Relaxed structures: In0.5Ga0.5As/In0.0625Al0.1875Ga0.75As0.375Sb0.625 on In0.25Al0.75As(001)

Each layer is strained to the substrate's lattice, and an alloy is one quasirandom cell.

Bulk In0.0625Al0.1875Ga0.75As0.375Sb0.625, strained in its (001) plane (3 Al, 6 As, 12 Ga, 1 In and 10 Sb atoms), relaxed in r2SCAN+rVV10:
32
Lattice="8.1614 0 0 0 8.1614 0 0 0 12.3008" pbc="T T T"
Ga 4.087 8.059 0.623
Ga 8.153 8.06 0.627
Ga 4.188 4.165 0.744
Ga 8.056 4.159 0.746
Sb 2.056 4.109 2.232
As 6.108 4.122 2.234
Sb 2.044 8.134 2.229
Sb 6.115 8.138 2.242
Ga 6.099 2.164 3.707
Ga 2.07 2.046 3.815
Ga 6.096 6.015 3.759
Al 2.068 6.118 3.871
Sb 8.131 2.166 5.33
Sb 4.123 2.072 5.434
Sb 8.123 5.998 5.352
Sb 4.127 6.1 5.454
Ga 4.196 8.158 7.02
In 8.054 8.16 6.99
Ga 4.086 4.096 7.104
Al 8.157 4.092 7.117
As 2.042 4.136 8.512
As 6.117 4.106 8.514
Sb 2.121 8.139 8.589
As 6.04 8.12 8.603
Ga 6.1 2.051 9.863
Ga 2.052 2.178 9.959
Ga 6.102 6.089 10.033
Al 2.049 5.999 10.131
Sb 4.113 2.081 11.505
Sb 8.123 2.068 11.479
As 4.107 6.061 11.505
As 8.127 6.069 11.489

A superlattice of the two layers (4 Al, 31 As, 31 Ga, 13 In and 17 Sb atoms), relaxed in r2SCAN:
96
Lattice="8.1614 0 0 0 8.1614 0 0 0 36.344" pbc="T T T"
Ga 4.136 0 0.714
Ga 4.097 4.077 0.715
Ga 8.133 4.079 0.718
In 8.11 0.008 0.777
As 2.037 4.072 2.044
As 2.165 0.017 2.142
As 6.111 4.144 2.137
As 5.995 8.085 2.285
In 2.091 2.08 3.714
In 6.081 2.082 3.743
In 2.079 6.091 3.685
Ga 6.076 6.068 3.669
As 8.049 6.118 5.097
As 4.19 6.01 5.227
As 0.013 2.033 5.253
As 4.078 2.151 5.383
Ga 4.12 4.129 6.787
In 8.127 4.125 6.771
In 4.118 8.116 6.778
In 8.116 8.107 6.778
As 2.146 4.192 8.207
As 6.019 4.089 8.323
As 2.038 8.049 8.322
As 6.115 0.004 8.439
In 2.081 2.076 9.738
Ga 2.084 6.082 9.738
Ga 6.079 2.08 9.76
Ga 6.087 6.093 9.751
As 0.007 6.015 11.056
As 8.06 2.154 11.165
As 4.084 6.119 11.187
As 4.182 2.039 11.297
Ga 4.115 4.117 12.622
Ga 8.123 4.125 12.59
Ga 4.115 8.122 12.635
In 8.144 8.128 12.578
As 2.03 4.088 13.921
As 2.13 0.005 14.039
As 6.129 4.199 14.043
As 6.05 8.045 14.12
In 6.117 2.06 15.537
In 2.054 2.09 15.582
In 2.049 6.084 15.585
Ga 6.113 6.103 15.592
As 4.184 6.091 17.095
As 8.062 6.1 17.088
As 4.108 2.062 17.163
As 8.143 2.06 17.154
Ga 4.176 4.088 18.529
Ga 8.072 4.088 18.542
Ga 4.113 8.146 18.459
Ga 8.131 8.151 18.465
Sb 2.061 4.093 20.032
As 6.107 4.077 20.013
Sb 2.046 8.154 20.029
Sb 6.118 0.012 20.091
Ga 6.096 5.993 21.516
Ga 2.074 2.045 21.627
Ga 6.103 2.18 21.55
Al 2.068 6.122 21.643
Sb 8.143 2.168 23.143
Sb 8.12 5.986 23.115
Sb 4.118 2.072 23.245
Sb 4.13 6.097 23.219
Ga 4.197 8.146 24.801
In 8.051 8.141 24.764
Ga 4.083 4.106 24.88
Al 8.159 4.101 24.902
As 2.043 4.146 26.284
As 6.114 4.109 26.284
Sb 2.119 8.133 26.361
As 6.041 8.113 26.376
Ga 6.097 2.05 27.624
Ga 2.052 2.182 27.716
Ga 6.098 6.084 27.802
Al 2.049 5.999 27.899
Sb 8.122 2.07 29.229
As 8.126 6.062 29.243
Sb 4.11 2.083 29.262
As 4.104 6.054 29.266
Ga 4.078 8.057 30.668
Ga 8.155 8.057 30.661
Ga 4.19 4.163 30.809
Ga 8.048 4.157 30.8
Sb 2.047 4.102 32.277
As 6.111 4.133 32.3
Sb 2.035 8.134 32.267
Sb 6.117 8.135 32.261
Ga 6.103 2.144 33.729
Ga 6.103 6.045 33.813
Ga 2.056 2.043 33.854
Al 2.054 6.117 33.9
Sb 4.126 2.046 35.432
Sb 8.116 2.116 35.365
Sb 8.129 6.05 35.407
Sb 4.11 6.114 35.471
